Relaxed point defects in SeS3Zn4 (I-42m)

Each is one defect in a periodic cell, named by the atoms that it adds and removes. Nearby atoms may have rearranged, and its site needn't be the most stable one. Unless it was free, the lattice is the bulk crystal's, which may come from another functional.

One S vacancy (S17Se6Zn24, charge +2), loosely relaxed in r2SCAN+rVV10:
47
Lattice="2.7182 -8.1545 -5.4334 2.7182 8.1545 -5.4334 8.1545 -2.7182 5.4334" pbc="T T T"
S 5.441 -2.746 -8.152
S 8.135 -0.022 -8.115
Zn 4.109 -4.156 -6.873
Zn 6.724 -1.369 -6.821
Zn 3.784 0.96 -6.511
Se 2.731 2.758 -5.452
S 5.46 -5.399 -5.447
Se 2.763 -2.721 -5.435
Se 8.158 -2.725 -5.436
Se 13.539 -2.715 -5.432
S 5.46 -0.029 -5.402
S 10.84 -0.031 -5.445
Se 8.169 2.693 -5.441
S 5.403 5.481 -5.416
Zn 4.447 -7.074 -4.375
Zn 12.197 -4.181 -4.026
Zn 6.801 -4.139 -4.027
Zn 4.111 -1.308 -3.979
Zn 9.505 -1.305 -4.03
Zn 6.734 1.344 -4.019
Zn 4.152 4.109 -4.018
S 10.845 -2.75 -2.764
S 8.168 -5.467 -2.721
S 5.486 -2.699 -2.74
S 2.714 0.032 -2.715
S 8.142 0.018 -2.726
S 5.453 2.731 -2.71
S 10.848 2.743 -2.679
S 8.154 5.439 -2.711
Zn 9.471 -9.447 -1.429
Zn 6.845 -6.844 -1.44
Zn 9.45 -4.056 -1.409
Zn 1.4 -1.358 -1.417
Zn 6.884 -1.375 -1.379
Zn 4.067 1.417 -1.407
Zn 9.421 1.4 -1.402
Zn 6.857 4.037 -1.383
Zn 4.38 -3.667 -1.056
S 8.168 -2.73 0
Se 5.427 -0.012 -0.006
S 8.154 2.715 0.001
Zn 9.122 -6.499 1.067
Zn 6.831 -4.001 1.406
Zn 4.053 -1.394 1.431
Zn 9.458 -1.385 1.384
Zn 6.841 1.39 1.362
S 8.143 -0.005 2.7

One S vacancy (S17Se6Zn24, charge +1, atomic moments summing to 0.3 μB), relaxed in r2SCAN+rVV10:
47
Lattice="2.7182 -8.1545 -5.4334 2.7182 8.1545 -5.4334 8.1545 -2.7182 5.4334" pbc="T T T"
S 5.437 -2.728 -8.156
S 8.127 -0.002 -8.123
Zn 4.119 -4.133 -6.851
Zn 6.731 -1.346 -6.815
Zn 4.018 1.215 -6.776
Se 2.738 2.737 -5.462
S 5.426 -5.422 -5.421
Se 2.741 -2.744 -5.413
Se 8.156 -2.725 -5.432
Se 13.565 -2.702 -5.422
S 5.437 0.013 -5.445
S 10.874 -0.013 -5.424
Se 8.157 2.699 -5.449
S 5.407 5.454 -5.434
Zn 4.201 -6.836 -4.117
Zn 6.773 -4.137 -4.035
Zn 12.189 -4.145 -4.039
Zn 4.113 -1.292 -4.034
Zn 9.537 -1.311 -4.04
Zn 6.737 1.327 -4.033
Zn 4.134 4.112 -4.028
S 8.164 -5.452 -2.718
S 5.445 -2.712 -2.739
S 10.854 -2.741 -2.736
S 2.716 0.017 -2.717
S 8.149 0.01 -2.726
S 5.442 2.723 -2.711
Zn 9.467 -9.455 -1.416
Zn 6.857 -6.847 -1.413
Zn 9.461 -4.061 -1.378
Zn 1.394 -1.371 -1.408
Zn 6.856 -1.392 -1.394
Zn 4.037 1.415 -1.394
Zn 9.453 1.408 -1.407
Zn 6.852 4.038 -1.39
Zn 4.173 -3.879 -1.256
S 8.158 -2.722 -0.001
Se 5.428 -0.006 -0.007
S 8.156 2.713 -0.003
Zn 9.409 -6.791 1.343
Zn 6.838 -4.021 1.395
Zn 4.026 -1.39 1.406
Zn 9.471 -1.394 1.382
Zn 6.841 1.394 1.375
S 8.162 -5.44 2.721
S 5.43 -2.713 2.71
S 8.153 -0.002 2.706

One Se vacancy (S18Se5Zn24, charge +2), relaxed in r2SCAN+rVV10:
47
Lattice="2.7182 -8.1545 -5.4334 2.7182 8.1545 -5.4334 8.1545 -2.7182 5.4334" pbc="T T T"
S 5.46 -2.727 -8.136
S 8.162 -0.033 -8.135
S 5.401 2.727 -8.14
Zn 4.114 -4.112 -6.784
Zn 6.726 -1.299 -6.784
Zn 4.136 1.292 -6.789
S 5.433 -5.458 -5.443
Se 2.724 -2.684 -5.442
Se 8.136 -2.726 -5.443
S 5.444 0.011 -5.404
S 10.889 -0.03 -5.409
Se 2.721 2.695 -5.434
Se 8.16 2.71 -5.434
S 5.41 5.443 -5.399
Zn 9.513 -1.34 -4.052
Zn 6.752 -4.107 -4.034
Zn 4.143 -1.307 -4.035
Zn 6.764 1.32 -4.022
Zn 4.101 4.07 -4.04
Zn 11.928 -4.393 -3.759
Zn 4.391 -6.479 -3.734
S 8.16 -5.441 -2.727
S 5.422 -2.728 -2.708
S 10.885 -2.693 -2.727
S 2.711 0.025 -2.704
S 8.168 0 -2.725
S 5.44 2.719 -2.714
S 10.841 2.705 -2.729
S 8.154 5.411 -2.723
Zn 9.217 -9.207 -1.686
Zn 1.661 -1.681 -1.681
Zn 6.862 -6.826 -1.372
Zn 4.044 -4.031 -1.361
Zn 9.452 -4.02 -1.404
Zn 6.855 -1.407 -1.428
Zn 4.075 1.397 -1.386
Zn 9.483 1.352 -1.384
Zn 6.806 4.041 -1.386
S 8.149 -2.718 -0.018
Se 5.465 -0.009 -0.018
S 8.177 2.731 -0.033
Zn 9.488 -6.813 1.349
Zn 6.85 -4.023 1.351
Zn 4.058 -1.384 1.358
Zn 9.458 -1.427 1.357
Zn 6.833 1.415 1.358
S 8.187 0.008 2.704

One Se vacancy (S18Se5Zn24, charge -2), relaxed in r2SCAN+rVV10:
47
Lattice="2.7182 -8.1545 -5.4334 2.7182 8.1545 -5.4334 8.1545 -2.7182 5.4334" pbc="T T T"
S 5.348 -2.562 -8.326
Zn 4.128 -4.06 -6.96
Zn 6.733 -1.334 -6.911
Zn 4.149 1.337 -6.898
S 5.451 -5.35 -5.499
Se 8.166 -2.705 -5.459
S 5.446 -0.002 -5.459
Zn 4.199 -7.235 -4.619
Zn 12.116 -3.664 -4.544
Zn 6.769 -4.129 -4.052
Zn 4.112 -1.306 -4.061
Zn 6.745 1.334 -4.069
Zn 4.068 4.188 -4.066
Zn 9.554 -1.27 -4.024
S 2.791 -5.572 -2.874
S 5.416 2.748 -2.765
S 5.462 -8.165 -2.73
S 8.162 -5.455 -2.704
S 5.432 -2.73 -2.723
S 10.836 -2.704 -2.708
S 2.748 0.014 -2.733
S 8.123 0.026 -2.701
S 8.169 5.41 -2.682
Zn 3.981 -4.124 -1.478
Zn 6.871 -6.899 -1.375
Zn 9.473 -4.023 -1.383
Zn 6.815 -1.405 -1.37
Zn 4.032 1.447 -1.423
Zn 9.491 1.461 -1.402
Zn 6.856 3.977 -1.395
Zn 1.455 -0.846 -0.853
Zn 9.466 -10.059 -0.776
Se 5.466 -5.432 -0.013
Se 10.873 -5.442 -0.004
S 2.723 -2.749 -0.046
S 8.139 -2.722 0.023
Se 5.407 0.001 0.013
Se 10.867 -0.014 -0.02
S 8.106 2.638 0.048
S 8.207 -8.124 0.076
Zn 4.03 -1.48 1.414
Zn 9.454 -1.379 1.44
Zn 9.474 -6.786 1.528
Zn 6.867 -4.069 1.47
Zn 6.879 1.275 1.502
S 8.238 -5.3 2.883
S 8.115 -0.148 2.882

One Se vacancy (S18Se5Zn24, charge +1, atomic moments summing to 0.3 μB), relaxed in r2SCAN+rVV10:
47
Lattice="2.7182 -8.1545 -5.4334 2.7182 8.1545 -5.4334 8.1545 -2.7182 5.4334" pbc="T T T"
S 5.451 -2.695 -8.179
S 8.142 -0.024 -8.162
S 5.414 2.703 -8.166
Zn 4.121 -4.097 -6.835
Zn 6.737 -1.313 -6.804
Zn 4.122 1.305 -6.809
S 5.411 -5.455 -5.451
Se 8.146 -2.726 -5.438
S 5.425 -0.004 -5.418
S 10.902 -0.031 -5.43
S 5.409 5.462 -5.42
Zn 9.542 -1.319 -4.056
Zn 4.198 -6.676 -3.958
Zn 12.148 -4.168 -4.003
Zn 6.739 -4.127 -4.042
Zn 4.109 -1.308 -4.022
Zn 6.753 1.31 -4.039
Zn 4.123 4.099 -4.045
S 10.902 -2.706 -2.753
S 8.161 -5.443 -2.729
S 5.425 -2.726 -2.716
S 2.691 0.012 -2.68
S 8.165 0.001 -2.725
S 5.441 2.715 -2.717
S 10.86 2.733 -2.702
S 8.179 5.42 -2.692
Zn 9.46 -9.465 -1.41
Zn 6.856 -6.844 -1.397
Zn 4.023 -4.029 -1.389
Zn 9.474 -4.024 -1.417
Zn 1.419 -1.435 -1.426
Zn 6.851 -1.408 -1.415
Zn 4.056 1.4 -1.388
Zn 9.476 1.387 -1.396
Zn 6.828 4.031 -1.388
Se 5.435 -5.444 -0.012
Se 10.874 -5.424 -0.007
S 8.159 -2.723 -0.013
Se 5.457 -0.003 -0.002
Se 10.871 -0.008 0.001
S 8.183 2.733 -0.01
Zn 9.468 -6.82 1.382
Zn 6.843 -4.035 1.369
Zn 4.061 -1.406 1.39
Zn 9.463 -1.415 1.385
Zn 6.86 1.399 1.393
S 8.167 -0.027 2.744

One Se vacancy (S18Se5Zn24, charge -1, atomic moments summing to 0.6 μB), relaxed in r2SCAN+rVV10:
47
Lattice="2.7182 -8.1545 -5.4334 2.7182 8.1545 -5.4334 8.1545 -2.7182 5.4334" pbc="T T T"
S 5.349 -2.568 -8.308
Zn 4.111 -4.074 -6.942
Zn 6.723 -1.313 -6.892
Zn 4.128 1.326 -6.879
S 5.394 -5.414 -5.487
Se 8.132 -2.711 -5.462
S 5.416 -0.005 -5.438
Zn 4.048 -7.162 -4.519
Zn 12.25 -3.74 -4.441
Zn 6.73 -4.148 -4.064
Zn 6.74 1.328 -4.066
Zn 4.09 -1.311 -4.019
Zn 9.536 -1.281 -4.042
Zn 4.084 4.18 -4.048
S 2.777 -5.572 -2.859
S 5.427 -8.169 -2.777
S 10.868 -2.708 -2.76
S 8.155 -5.453 -2.726
S 5.425 -2.738 -2.715
S 2.702 0.015 -2.678
S 8.134 0.025 -2.707
S 5.42 2.741 -2.747
S 8.216 5.411 -2.634
Zn 3.98 -4.103 -1.457
Zn 6.859 -6.897 -1.412
Zn 9.482 -4.029 -1.415
Zn 6.83 -1.41 -1.38
Zn 4.038 1.437 -1.405
Zn 9.491 1.447 -1.404
Zn 6.845 3.991 -1.385
Zn 1.332 -0.964 -0.953
Zn 9.602 -9.94 -0.88
S 8.212 -8.17 0.037
Se 5.468 -5.436 -0.011
Se 10.875 -5.434 -0.011
S 2.717 -2.7 -0.009
S 8.165 -2.721 0.005
Se 5.448 0.015 0.014
Se 10.874 -0.007 -0.01
S 8.163 2.701 0.038
Zn 6.888 -4.06 1.449
Zn 4.089 -1.454 1.436
Zn 9.456 -1.376 1.433
Zn 9.482 -6.805 1.479
Zn 6.901 1.325 1.481
S 8.25 -5.318 2.871
S 8.105 -0.141 2.869

One Se vacancy (S18Se5Zn24, charge -3, atomic moments summing to 0.5 μB), relaxed in r2SCAN+rVV10:
47
Lattice="2.7182 -8.1545 -5.4334 2.7182 8.1545 -5.4334 8.1545 -2.7182 5.4334" pbc="T T T"
S 5.366 -2.573 -8.268
Zn 4.139 -4.084 -6.939
Zn 6.774 -1.328 -6.884
Zn 4.145 1.348 -6.881
S 5.442 -5.369 -5.476
S 5.456 -0.001 -5.457
Se 2.717 -2.734 -5.433
Se 8.174 -2.714 -5.429
Zn 4.025 -7.257 -4.523
Zn 12.178 -3.729 -4.319
Zn 4.118 -1.312 -4.064
Zn 6.756 1.355 -4.074
Zn 4.09 4.23 -4.089
Zn 6.757 -4.146 -4.048
Zn 9.606 -1.27 -4.047
S 2.792 -5.539 -2.816
S 2.779 0.046 -2.772
S 5.43 2.78 -2.772
S 5.481 -8.166 -2.707
S 8.162 -5.458 -2.698
S 5.435 -2.724 -2.72
S 8.135 0.025 -2.724
S 8.173 5.431 -2.693
S 10.785 -2.698 -2.624
Zn 6.932 -6.959 -1.352
Zn 3.938 -4.052 -1.434
Zn 6.815 -1.384 -1.382
Zn 4.023 1.472 -1.429
Zn 9.486 1.475 -1.422
Zn 6.885 4.02 -1.398
Zn 9.428 -4.032 -1.332
Zn 1.205 -0.671 -1.021
Zn 9.766 -10.425 -0.752
S 2.641 -2.635 -0.086
S 8.297 -8.252 0.006
Se 5.466 -5.437 -0.047
S 8.109 -2.697 0.04
Se 5.392 0.011 -0.003
Se 10.875 0.02 -0.025
S 8.106 2.653 0.029
Zn 4.008 -1.482 1.406
Zn 9.455 -1.348 1.435
Zn 9.448 -6.868 1.472
Zn 6.826 -4.066 1.459
Zn 6.884 1.306 1.452
S 8.215 -5.372 2.776
S 8.138 -0.063 2.808

One Zn vacancy (S18Se6Zn23, charge -1, atomic moments summing to 0.7 μB), relaxed in r2SCAN+rVV10:
47
Lattice="2.7182 -8.1545 -5.4334 2.7182 8.1545 -5.4334 8.1545 -2.7182 5.4334" pbc="T T T"
S 5.423 -2.714 -8.15
Zn 6.785 -1.287 -6.874
Zn 4.165 1.36 -6.877
Zn 4.189 -4.173 -6.803
S 5.365 -5.515 -5.392
Se 8.145 -2.736 -5.435
S 5.428 -0.007 -5.44
Se 2.84 -8.031 -5.291
Zn 6.676 -4.194 -4.103
Zn 12.259 -4.062 -4.121
Zn 9.572 -1.335 -4.056
Zn 6.751 1.315 -4.062
Zn 4.11 -1.323 -4.048
Zn 4.114 4.14 -4.038
S 5.437 -8.164 -2.733
S 2.731 -5.449 -2.744
S 8.151 -5.441 -2.728
S 5.428 -2.735 -2.723
S 10.885 -2.727 -2.724
S 2.714 -0.008 -2.711
S 8.163 -0.002 -2.73
S 5.44 2.714 -2.728
Zn 6.82 -6.895 -1.439
Zn 3.968 -4.061 -1.432
Zn 9.482 -4.041 -1.419
Zn 6.834 -1.413 -1.42
Zn 9.471 1.416 -1.404
Zn 3.98 1.466 -1.368
Zn 6.846 4.041 -1.413
Zn 9.544 -9.543 -1.328
Zn 1.322 -1.328 -1.327
S 8.166 -8.164 0
Se 5.443 -5.438 -0.021
Se 10.877 -5.448 -0.019
S 2.707 -2.707 0.001
S 8.157 -2.724 -0.011
Se 5.443 0.002 -0.027
Se 10.87 0.001 -0.007
S 8.156 2.725 0.001
Zn 9.504 -6.866 1.419
Zn 6.837 -4.044 1.378
Zn 4.017 -1.372 1.405
Zn 9.473 -1.407 1.399
Zn 6.843 1.391 1.388
S 8.161 -5.426 2.717
S 5.458 -2.71 2.715
S 8.15 -0.012 2.72

One interstitial S atom (S19Se6Zn24, charge -2), loosely relaxed in r2SCAN+rVV10:
49
Lattice="2.7182 -8.1545 -5.4334 2.7182 8.1545 -5.4334 8.1545 -2.7182 5.4334" pbc="T T T"
S 5.433 -2.703 -8.164
S 7.839 0.016 -8.204
Zn 4.229 -4.108 -6.783
Zn 6.658 -1.281 -6.819
Zn 4.204 1.345 -6.848
Se 8.2 -2.654 -5.51
Se 13.513 -2.697 -5.468
Se 2.768 2.74 -5.498
S 5.496 -5.444 -5.404
S 5.389 0 -5.366
S 10.93 0.022 -5.12
Zn 4.027 -6.696 -4.099
Zn 6.811 -4.041 -4.098
Zn 4.123 4.196 -4.095
Zn 12.159 -4.134 -4.049
Zn 4.078 -1.347 -4.018
Zn 9.584 -1.339 -3.967
Zn 6.756 1.328 -4.041
S 8.148 -8.214 -2.755
S 5.424 -2.745 -2.771
S 2.638 -0.044 -2.784
S 5.36 2.729 -2.801
S 2.789 -5.372 -2.661
S 8.193 -5.136 -2.698
S 10.942 -2.714 -2.662
S 8.16 0.009 -2.724
S 8.117 5.065 -2.748
S 10.896 2.735 -2.635
Zn 3.92 1.427 -1.556
Zn 6.898 -6.893 -1.454
Zn 6.836 -1.436 -1.486
Zn 9.403 -9.489 -1.441
Zn 9.439 1.416 -1.382
Zn 6.796 3.884 -1.375
Zn 4.11 -4.009 -1.341
Zn 9.496 -3.928 -1.32
Zn 1.393 -1.357 -1.345
Se 5.386 0.029 -0.384
Se 5.481 -5.518 -0.055
Se 10.868 -5.453 -0.001
S 2.758 -2.668 -0.008
S 8.109 -2.67 0.035
S 8.108 2.637 0.076
Zn 9.511 -1.371 1.334
Zn 6.874 -4.148 1.366
Zn 4.083 -1.338 1.404
Zn 9.511 -6.795 1.535
Zn 6.767 1.304 1.463
S 8.459 0.003 2.749

One interstitial S atom (S19Se6Zn24, charge -1, atomic moments summing to 0.7 μB), loosely relaxed in r2SCAN+rVV10:
49
Lattice="2.7182 -8.1545 -5.4334 2.7182 8.1545 -5.4334 8.1545 -2.7182 5.4334" pbc="T T T"
S 5.427 -2.705 -8.144
S 7.854 -0.04 -8.143
Zn 6.631 -1.315 -6.756
Zn 4.175 1.354 -6.822
Zn 4.279 -4.075 -6.685
Se 8.167 -2.693 -5.466
Se 2.735 2.74 -5.467
Se 2.744 -2.692 -5.399
S 5.378 0.012 -5.355
S 10.883 0.003 -5.399
S 5.507 -5.464 -5.319
Zn 4.013 -6.759 -4.073
Zn 9.592 -1.319 -4.058
Zn 6.766 1.337 -4.055
Zn 4.101 4.16 -4.058
Zn 6.841 -4.086 -4.022
Zn 12.19 -4.103 -4.044
Zn 4.102 -1.315 -3.961
Zn 9.712 -6.637 -3.787
S 8.166 -8.173 -3.17
S 8.185 -0.002 -2.758
S 5.366 2.708 -2.775
S 2.719 -5.388 -2.714
S 5.45 -2.746 -2.741
S 10.936 -2.664 -2.705
S 2.642 -0.023 -2.732
S 10.877 2.69 -2.711
S 8.079 5.098 -2.69
S 8.253 -5.133 -2.584
Zn 9.384 -9.461 -1.575
Zn 6.893 -6.91 -1.592
Zn 6.919 -1.48 -1.477
Zn 3.905 1.45 -1.484
Zn 4.075 -4.035 -1.386
Zn 1.344 -1.388 -1.379
Zn 9.45 1.399 -1.401
Zn 9.561 -3.847 -1.264
Zn 6.753 3.87 -1.329
Se 5.455 0.028 -0.403
Se 5.474 -5.517 -0.096
S 2.707 -2.714 -0.032
S 8.127 -2.656 0.1
S 8.155 2.666 0.061
Zn 9.464 -6.835 1.387
Zn 6.818 -4.137 1.359
Zn 9.498 -1.333 1.405
Zn 3.928 -1.519 1.498
S 8.45 0.047 2.863
Se 8.063 -2.689 5.365

One interstitial Se atom (S18Se7Zn24, charge -2), loosely relaxed in r2SCAN+rVV10:
49
Lattice="2.7182 -8.1545 -5.4334 2.7182 8.1545 -5.4334 8.1545 -2.7182 5.4334" pbc="T T T"
Se 5.379 -0.175 -10.72
S 5.95 -2.555 -7.943
Zn 4.208 1.336 -6.884
Zn 7.063 -1.089 -6.673
Zn 4.491 -3.864 -6.615
S 5.479 -5.492 -5.374
Se 2.813 -2.654 -5.375
S 5.513 0.091 -5.417
Se 8.152 -2.671 -5.219
Zn 4.043 -6.775 -4.056
Zn 6.841 1.428 -4.062
Zn 4.114 4.181 -4.105
Zn 9.691 -1.322 -3.959
Zn 4.187 -1.225 -4.02
Zn 12.191 -4.576 -3.896
Zn 6.721 -4.132 -3.941
S 8.185 -5.466 -2.782
S 11.075 -2.768 -2.792
S 2.717 0.014 -2.765
S 8.196 0.036 -2.78
S 5.275 2.619 -2.835
S 5.536 -7.938 -2.693
S 2.774 -5.359 -2.729
S 5.427 -2.683 -2.713
S 7.678 5.381 -2.632
Zn 9.665 -4.145 -1.601
Zn 6.948 -1.422 -1.457
Zn 9.424 1.524 -1.475
Zn 1.343 -1.329 -1.446
Zn 3.993 1.348 -1.419
Zn 6.394 4.02 -1.445
Zn 6.91 -6.69 -1.306
Zn 4.073 -3.984 -1.347
Zn 9.242 -9.776 -1.226
S 8.349 -2.823 -0.353
S 7.981 2.867 -0.329
Se 10.927 0.059 -0.173
S 2.696 -2.646 -0.063
Se 5.425 -0.062 -0.098
S 8.205 -8.119 0.027
Se 5.548 -5.247 0.091
Zn 6.755 1.478 1.145
Zn 9.561 -1.414 1.202
Zn 9.507 -6.756 1.405
Zn 3.963 -1.322 1.396
Zn 6.96 -3.566 1.531
Se 8.819 1.297 2.235
S 7.587 -1.454 2.266
S 8.137 -5.348 2.635

One interstitial Se atom (S18Se7Zn24, charge -1, atomic moments summing to 0.6 μB), loosely relaxed in r2SCAN+rVV10:
49
Lattice="2.7182 -8.1545 -5.4334 2.7182 8.1545 -5.4334 8.1545 -2.7182 5.4334" pbc="T T T"
Se 5.456 -0.07 -10.764
S 5.73 -2.567 -8.056
Zn 4.209 1.325 -6.898
Zn 6.947 -1.147 -6.768
Zn 4.399 -3.865 -6.585
S 5.498 -5.44 -5.377
Se 2.771 -2.618 -5.377
S 5.501 0.069 -5.431
Se 8.145 -2.673 -5.336
Zn 6.824 1.412 -4.078
Zn 4.109 4.149 -4.091
Zn 4.108 -6.721 -4.035
Zn 12.231 -4.338 -4.004
Zn 6.743 -4.083 -3.966
Zn 9.621 -1.305 -3.998
Zn 4.196 -1.234 -4.017
S 8.16 -5.44 -2.764
S 11.006 -2.74 -2.795
S 8.184 0.048 -2.761
S 5.327 2.649 -2.794
S 5.527 -8.007 -2.709
S 2.767 -5.36 -2.731
S 5.444 -2.67 -2.704
S 2.745 0.011 -2.739
S 7.809 5.357 -2.672
Zn 9.614 -4.111 -1.578
Zn 9.472 1.481 -1.455
Zn 4.068 -3.983 -1.359
Zn 6.925 -1.382 -1.432
Zn 1.388 -1.349 -1.428
Zn 4.003 1.381 -1.402
Zn 6.556 3.996 -1.431
Zn 6.889 -6.745 -1.331
Zn 9.259 -9.727 -1.195
S 8.285 -2.822 -0.295
Se 10.94 0.021 -0.154
S 8.107 2.859 -0.208
Se 5.446 -0.007 -0.07
S 8.191 -8.111 0.04
Se 5.528 -5.293 0.049
S 2.71 -2.666 -0.028
Zn 9.598 -1.518 1.194
Zn 6.75 1.554 1.196
Zn 9.502 -6.753 1.41
Zn 4.011 -1.335 1.382
Zn 6.919 -3.682 1.472
S 7.596 -1.347 2.298
Se 8.748 0.965 2.324
S 8.148 -5.34 2.664

One interstitial Zn atom (S18Se6Zn25, charge +2), relaxed in r2SCAN+rVV10:
49
Lattice="2.7182 -8.1545 -5.4334 2.7182 8.1545 -5.4334 8.1545 -2.7182 5.4334" pbc="T T T"
S 8.149 -0.007 -8.158
S 5.427 -2.73 -8.149
Zn 4.244 1.233 -6.939
Zn 6.841 -1.245 -6.739
Zn 4.119 -4.124 -6.641
Se 2.738 2.692 -5.469
S 5.471 -5.452 -5.398
Se 8.165 -2.743 -5.427
S 5.422 -0.009 -5.424
S 10.855 0.018 -5.431
Se 8.136 2.716 -5.436
Zn 9.543 -1.298 -4.055
Zn 6.753 1.317 -4.056
Zn 4.264 4.102 -4.05
Zn 4.131 -6.729 -4.019
Zn 6.744 -4.105 -4.016
Zn 12.189 -3.943 -4.048
Zn 4.125 -1.327 -4.021
S 2.725 -5.409 -2.721
S 8.125 -5.418 -2.685
S 5.441 -2.71 -2.72
S 10.841 -2.688 -2.697
S 2.741 -0.01 -2.694
S 8.134 -0.01 -2.74
S 5.443 2.679 -2.697
Zn 9.467 1.411 -1.55
Zn 6.781 4.102 -1.485
Zn 6.809 -6.836 -1.389
Zn 4.056 -4.018 -1.398
Zn 9.46 -4.037 -1.386
Zn 1.417 -1.416 -1.405
Zn 6.844 -1.408 -1.412
Zn 4.027 1.391 -1.372
Zn 9.375 -9.527 -1.317
Se 10.854 -5.41 0.021
S 2.732 -2.709 -0.011
S 8.134 -2.728 -0.017
Se 0.043 0.033 -0.029
Se 5.427 -0.031 -0.021
S 8.157 2.72 0.017
Zn 9.462 -6.84 1.389
Zn 6.835 -4.052 1.362
Zn 9.481 -1.556 1.39
Zn 4.026 -1.4 1.392
Zn 6.658 1.409 1.392
Zn 9.509 1.364 1.364
S 8.168 -5.415 2.697
S 5.451 -2.719 2.696
S 8.172 0.009 2.712

S in place of one Zn atom (S19Se6Zn23, charge +2), loosely relaxed in r2SCAN+rVV10:
48
Lattice="2.7182 -8.1545 -5.4334 2.7182 8.1545 -5.4334 8.1545 -2.7182 5.4334" pbc="T T T"
S 5.313 2.803 -8.161
S 5.465 -2.74 -8.144
S 8.272 -0.199 -8.07
Zn 4.01 -4.048 -6.917
Zn 6.738 -1.357 -6.779
Zn 4.092 1.262 -6.807
S 5.351 -5.457 -5.455
Se 2.747 2.735 -5.462
Se 2.805 -8.033 -5.404
Se 8.125 -2.784 -5.416
S 5.449 0.003 -5.437
S 10.842 -0.02 -5.399
Se 8.146 2.713 -5.445
S 5.453 5.426 -5.42
S 4.126 -6.655 -4.117
Zn 4.133 -1.32 -4.074
Zn 9.506 -1.34 -4.025
Zn 6.752 1.321 -4.034
Zn 4.141 4.097 -4.046
Zn 12.17 -4.15 -3.931
Zn 6.761 -4.121 -3.94
S 2.723 0.015 -2.763
S 8.145 -5.483 -2.706
S 5.418 -2.709 -2.721
S 10.859 -2.72 -2.718
S 8.153 0.016 -2.715
S 5.442 2.726 -2.693
S 8.22 5.408 -2.672
Zn 9.413 -9.343 -1.457
Zn 4.098 1.312 -1.468
Zn 6.824 -6.863 -1.375
Zn 4.062 -4.019 -1.384
Zn 9.439 -4.035 -1.409
Zn 1.535 -1.428 -1.442
Zn 6.85 -1.396 -1.413
Zn 9.476 1.406 -1.403
Zn 6.861 4.032 -1.379
Se 10.85 -5.427 -0.005
S 8.146 -2.719 -0.023
Se 5.453 0.004 -0.001
S 8.22 2.76 0.008
Zn 9.476 -1.405 1.324
Zn 9.358 -6.747 1.351
Zn 6.85 -4.033 1.364
Zn 4.127 -1.474 1.38
Zn 6.854 1.438 1.355
S 8.163 -0.005 2.661
S 8.148 -5.366 2.769

S in place of one Zn atom (S19Se6Zn23, charge +1, atomic moments summing to 0.7 μB), loosely relaxed in r2SCAN+rVV10:
48
Lattice="2.7182 -8.1545 -5.4334 2.7182 8.1545 -5.4334 8.1545 -2.7182 5.4334" pbc="T T T"
S 5.468 -2.698 -8.166
S 8.228 -0.11 -8.06
S 5.262 2.805 -8.001
Zn 4.058 -4.046 -6.933
Zn 6.768 -1.328 -6.796
Zn 4.071 1.26 -6.751
S 5.471 -5.422 -5.605
Se 8.131 -2.783 -5.411
S 5.452 -0.016 -5.416
S 10.872 -0.022 -5.373
Se 2.703 2.727 -5.405
S 3.998 -6.465 -4.386
Zn 4.14 -1.347 -4.071
Zn 6.758 -4.147 -3.965
Zn 12.189 -4.103 -3.965
Zn 9.526 -1.348 -4.023
Zn 6.774 1.31 -4.045
Zn 4.14 4.114 -4.049
S 2.732 -0.013 -2.763
S 8.151 -5.485 -2.708
S 5.414 -2.749 -2.708
S 10.856 -2.732 -2.694
S 8.166 0.008 -2.708
S 5.465 2.725 -2.724
Zn 4.138 1.297 -1.496
Zn 9.406 -9.391 -1.437
Zn 6.843 -6.89 -1.372
Zn 9.45 -4.064 -1.384
Zn 1.524 -1.456 -1.438
Zn 6.856 -1.415 -1.419
Zn 9.477 1.407 -1.386
Zn 6.859 4.039 -1.391
Zn 4.041 -4.05 -1.347
Se 0.058 0.06 -0.07
Se 5.461 -5.453 0
Se 10.863 -5.468 0.007
S 2.748 -2.707 0.036
S 8.153 -2.726 -0.01
Se 5.464 -0.017 -0.006
S 8.207 2.768 0.012
Zn 9.409 -6.8 1.431
Zn 6.837 -4.021 1.381
Zn 4.064 -1.399 1.427
Zn 9.449 -1.409 1.379
Zn 6.851 1.43 1.352
S 5.464 -2.726 2.732
S 8.136 0.003 2.688
S 8.134 -5.377 2.757

Zn in place of one S atom (S17Se6Zn25, charge +4), relaxed in r2SCAN+rVV10:
48
Lattice="2.7182 -8.1545 -5.4334 2.7182 8.1545 -5.4334 8.1545 -2.7182 5.4334" pbc="T T T"
S 5.483 -2.758 -8.094
S 8.159 -0.043 -8.08
Zn 4.128 -4.139 -6.819
Zn 6.737 -1.359 -6.784
Zn 3.811 0.975 -6.386
S 5.481 -5.38 -5.424
Se 2.803 -2.67 -5.406
Se 8.166 -2.74 -5.438
S 5.503 -0.024 -5.373
S 10.854 0.006 -5.407
Se 8.204 2.696 -5.381
Se 2.755 2.792 -5.424
S 5.421 5.476 -5.381
Zn 4.565 -7.09 -4.37
Zn 12.028 -1.527 -4.25
Zn 12.24 -4.351 -4.005
Zn 6.792 -4.106 -4.008
Zn 9.281 -1.258 -4.006
Zn 6.726 1.361 -3.99
Zn 4.175 4.109 -3.981
Zn 4.165 -1.267 -3.935
S 8.206 -5.428 -2.736
S 5.488 -2.699 -2.705
S 10.886 -2.722 -2.718
S 2.75 0.076 -2.7
S 8.113 0.073 -2.654
S 5.478 2.755 -2.687
S 10.84 2.774 -2.652
S 8.153 5.441 -2.705
Zn 9.499 -9.416 -1.612
Zn 6.725 -6.669 -1.571
Zn 1.617 -1.521 -1.574
Zn 6.842 -1.347 -1.354
Zn 9.454 1.404 -1.366
Zn 4.104 1.456 -1.384
Zn 6.875 4.04 -1.375
Zn 9.353 -4.12 -1.272
Zn 4.398 -3.683 -1.023
S 8.175 -2.665 0.018
Se 0.022 -0.024 -0.032
Se 5.417 0.012 0.026
S 8.157 2.717 0.005
Zn 9.138 -6.396 1.084
Zn 6.863 -3.952 1.415
Zn 4.073 -1.385 1.435
Zn 9.497 -1.357 1.397
Zn 6.852 1.388 1.359
S 8.2 0.054 2.692
